Relaxed structures: P-3m1 La2O2S(0001) on P4/nmm LaOF(101)

2 cells of La2O2S(0001) on 1 of LaOF(101), with [11-20] along [010]; the film is strained by +1.1% and +0.4% in the plane and −0.5% along its normal. The learned potential PET-MAD placed the film on the substrate, for up to three pairs of terminations. DFT then relaxed up to 6 Å on each side of the interface, with the rest of the substrate held and the rest of the film rigid, and the same atoms of each slab alone.

The interface (12 F, 24 La, 24 O and 6 S atoms), relaxed in r2SCAN+rVV10:
66
Lattice="4.0587 0 0 0 7.0767 0 0 0 53.76" pbc="T T F"
O 2.03 1.323 7.458
F 0.004 4.91 7.474
La 0.003 0.354 8.14
La 2.028 3.521 8.347
O 0.001 2.499 9.098
F 2.031 6.055 9.129
F 0.003 0.146 10.701
O 2.029 3.666 10.716
La 0 2.652 11.451
La 2.026 5.861 11.67
F 2.029 1.304 12.398
O 0 4.842 12.398
F 0 2.468 14.06
O 2.029 6.006 14.06
La 0 4.979 14.78
La 2.029 1.121 15.003
O 0 0.093 15.723
F 2.029 3.632 15.723
O 2.029 1.257 17.385
F 0 4.796 17.385
La 0 0.23 18.105
La 2.029 3.449 18.328
O 0 2.421 19.048
F 2.029 5.96 19.048
F 0 0.047 20.71
O 2.029 3.585 20.71
La 4.058 2.562 21.429
La 2.028 5.773 21.659
F 2.029 1.21 22.381
O 4.058 4.751 22.376
F 4.058 2.371 24.027
O 2.028 5.931 24.06
La 4.057 4.893 24.793
La 2.027 1.041 24.952
F 2.028 3.507 25.601
O 4.057 0.046 25.703
O 2.026 1.24 27.417
O 4.058 4.677 27.38
La 4.056 0.014 28.027
La 2.026 3.556 28.075
S 4.056 2.377 29.995
S 2.027 5.905 29.982
La 2.026 1.192 31.919
La 4.055 4.731 31.92
O 4.056 0.009 32.55
O 2.027 3.548 32.55
O 2.023 1.196 34.324
O 4.053 4.735 34.324
La 4.054 0.015 34.951
La 2.024 3.553 34.951
S 4.054 2.371 36.883
S 2.025 5.91 36.883
La 2.026 1.19 38.816
La 4.056 4.729 38.816
O 4.056 0.009 39.444
O 2.027 3.548 39.444
O 2.023 1.196 41.218
O 4.053 4.735 41.218
La 4.048 0.01 41.843
La 2.018 3.549 41.843
S 4.051 2.372 43.791
S 2.022 5.91 43.791
La 2.023 1.19 45.748
La 4.052 4.728 45.748
O 4.054 0.012 46.306
O 2.025 3.55 46.306

The strained slab of P-3m1 La2O2S(0001) alone (12 La, 12 O and 6 S atoms), relaxed in r2SCAN+rVV10:
30
Lattice="4.0587 0 0 0 7.0767 0 0 0 32" pbc="T T F"
O 2.023 1.196 6.608
O 4.056 4.734 6.608
La 4.056 0.019 7.167
La 2.025 3.558 7.166
S 4.055 2.377 9.102
S 2.026 5.915 9.102
La 2.026 1.197 11.034
La 4.056 4.735 11.034
O 4.057 0.013 11.666
O 2.028 3.552 11.666
O 2.024 1.2 13.44
O 4.053 4.739 13.44
La 4.055 0.019 14.067
La 2.025 3.557 14.067
S 4.056 2.376 15.999
S 2.026 5.914 15.999
La 2.027 1.194 17.932
La 4.057 4.733 17.932
O 4.057 0.013 18.56
O 2.028 3.552 18.56
O 2.024 1.2 20.334
O 4.053 4.739 20.334
La 4.049 0.015 20.959
La 2.019 3.553 20.959
S 4.053 2.376 22.907
S 2.023 5.914 22.907
La 2.024 1.194 24.864
La 4.053 4.732 24.864
O 4.055 0.016 25.422
O 2.026 3.554 25.422
